Relaxed structures: Sc2Co2Zn

The outermost plane of Co on both faces of a (100) film of Sc2Co2Zn was replaced by Mn, Fe or Ni. The film has 25 atoms in its cell. They relaxed, at the in-plane lattice that an earlier step gave it.

A (100) film of Sc2Co2Zn, about 10 Å thick (on the ordered crystal's own axes), relaxed in PBEsol:
25
Lattice="5.1655 0 0 0 7.4245 0 0 0 20.8625" pbc="T T F"
Zn 0 0 6.498
Sc 2.583 1.677 6.553
Sc 2.583 5.748 6.553
Co 1.147 3.712 6.656
Co 4.019 3.712 6.656
Co 1.473 0 8.395
Co 3.692 0 8.395
Sc 0 2.192 8.449
Sc 0 5.232 8.449
Zn 2.583 3.712 8.537
Zn 0 0 10.431
Sc 2.583 1.538 10.431
Co 1.108 3.712 10.431
Co 4.057 3.712 10.431
Sc 2.583 5.887 10.431
Zn 2.583 3.712 12.325
Sc 0 2.192 12.413
Sc 0 5.232 12.413
Co 1.473 0 12.467
Co 3.692 0 12.467
Co 1.147 3.712 14.206
Co 4.019 3.712 14.206
Sc 2.583 1.677 14.309
Sc 2.583 5.748 14.309
Zn 0 0 14.364

A (100) film of Sc2Co2Zn, about 10 Å thick (on the ordered crystal's own axes), relaxed in r2SCAN:
25
Lattice="5.1655 0 0 0 7.4245 0 0 0 20.8625" pbc="T T F"
Zn 0 0 6.462
Sc 2.583 1.681 6.481
Sc 2.583 5.743 6.481
Co 1.141 3.712 6.606
Co 4.025 3.712 6.606
Co 1.484 0 8.362
Co 3.681 0 8.362
Sc 0 2.185 8.418
Sc 0 5.24 8.418
Zn 2.583 3.712 8.507
Zn 0 0 10.431
Sc 2.583 1.548 10.431
Co 1.101 3.712 10.431
Co 4.064 3.712 10.431
Sc 2.583 5.876 10.431
Sc 0 2.185 12.444
Zn 2.583 3.712 12.356
Sc 0 5.24 12.444
Co 1.484 0 12.501
Co 3.681 0 12.501
Co 1.141 3.712 14.257
Co 4.025 3.712 14.257
Zn 0 0 14.4
Sc 2.583 1.681 14.382
Sc 2.583 5.743 14.382

A (100) film of Sc2Co2Zn, about 10 Å thick (on the ordered crystal's own axes), with Mn for the outermost Co, spin-polarized, relaxed in PBEsol:
25
Lattice="5.1655 0 0 0 7.4245 0 0 0 20.8663" pbc="T T F"
Mn 1.248 3.712 6.399
Mn 3.918 3.712 6.399
Zn 0 0 6.479
Sc 2.583 1.483 6.622
Sc 2.583 5.941 6.622
Co 1.433 0 8.433
Co 3.732 0 8.433
Sc 0 2.174 8.46
Zn 2.583 3.712 8.502
Sc 0 5.25 8.46
Zn 0 0 10.433
Sc 2.583 1.541 10.433
Co 1.102 3.712 10.433
Co 4.064 3.712 10.433
Sc 2.583 5.883 10.433
Co 1.433 0 12.433
Co 3.732 0 12.433
Sc 0 2.174 12.406
Zn 2.583 3.712 12.365
Sc 0 5.25 12.406
Sc 2.583 1.483 14.244
Sc 2.583 5.941 14.244
Zn 0 0 14.388
Mn 1.248 3.712 14.467
Mn 3.918 3.712 14.467

A (100) film of Sc2Co2Zn, about 10 Å thick (on the ordered crystal's own axes), with Fe for the outermost Co, spin-polarized, relaxed in PBEsol:
25
Lattice="5.1655 0 0 0 7.4245 0 0 0 20.8663" pbc="T T F"
Zn 0 0 6.492
Sc 2.583 1.583 6.593
Fe 1.14 3.712 6.568
Fe 4.026 3.712 6.568
Sc 2.583 5.841 6.593
Co 1.457 0 8.416
Co 3.709 0 8.416
Sc 0 2.183 8.446
Sc 0 5.241 8.446
Zn 2.583 3.712 8.52
Zn 0 0 10.433
Sc 2.583 1.543 10.433
Co 1.11 3.712 10.433
Co 4.055 3.712 10.433
Sc 2.583 5.882 10.433
Zn 2.583 3.712 12.346
Co 1.457 0 12.45
Co 3.709 0 12.45
Sc 0 2.183 12.42
Sc 0 5.241 12.42
Sc 2.583 1.583 14.273
Fe 1.14 3.712 14.298
Fe 4.026 3.712 14.298
Sc 2.583 5.841 14.273
Zn 0 0 14.374

A (100) film of Sc2Co2Zn, about 10 Å thick (on the ordered crystal's own axes), with Ni for the outermost Co, relaxed in PBEsol:
25
Lattice="5.1655 0 0 0 7.4245 0 0 0 20.8663" pbc="T T F"
Zn 0 0 6.466
Sc 2.583 1.583 6.586
Ni 1.151 3.712 6.632
Ni 4.014 3.712 6.632
Sc 2.583 5.842 6.586
Co 1.459 0 8.379
Co 3.707 0 8.379
Sc 0 2.156 8.484
Zn 2.583 3.712 8.529
Sc 0 5.269 8.484
Zn 0 0 10.433
Sc 2.583 1.533 10.433
Co 1.097 3.712 10.433
Co 4.069 3.712 10.433
Sc 2.583 5.892 10.433
Zn 2.583 3.712 12.337
Sc 0 2.156 12.382
Sc 0 5.269 12.382
Co 1.459 0 12.487
Co 3.707 0 12.487
Ni 1.151 3.712 14.235
Ni 4.014 3.712 14.235
Sc 2.583 1.583 14.281
Sc 2.583 5.842 14.281
Zn 0 0 14.4

A (100) film of Sc2Co2Zn, about 10 Å thick (on the ordered crystal's own axes), with Ni for the outermost Co, relaxed in r2SCAN:
25
Lattice="5.1655 0 0 0 7.4245 0 0 0 20.8663" pbc="T T F"
Zn 0 0 6.428
Sc 2.583 1.596 6.496
Sc 2.583 5.828 6.496
Ni 1.149 3.712 6.58
Ni 4.016 3.712 6.58
Co 1.483 0 8.341
Co 3.683 0 8.341
Sc 0 2.146 8.452
Zn 2.583 3.712 8.499
Sc 0 5.278 8.452
Zn 0 0 10.433
Sc 2.583 1.55 10.433
Co 1.086 3.712 10.433
Co 4.08 3.712 10.433
Sc 2.583 5.875 10.433
Sc 0 2.146 12.415
Zn 2.583 3.712 12.367
Sc 0 5.278 12.415
Co 1.483 0 12.526
Co 3.683 0 12.526
Ni 1.149 3.712 14.286
Ni 4.016 3.712 14.286
Zn 0 0 14.438
Sc 2.583 1.596 14.37
Sc 2.583 5.828 14.37
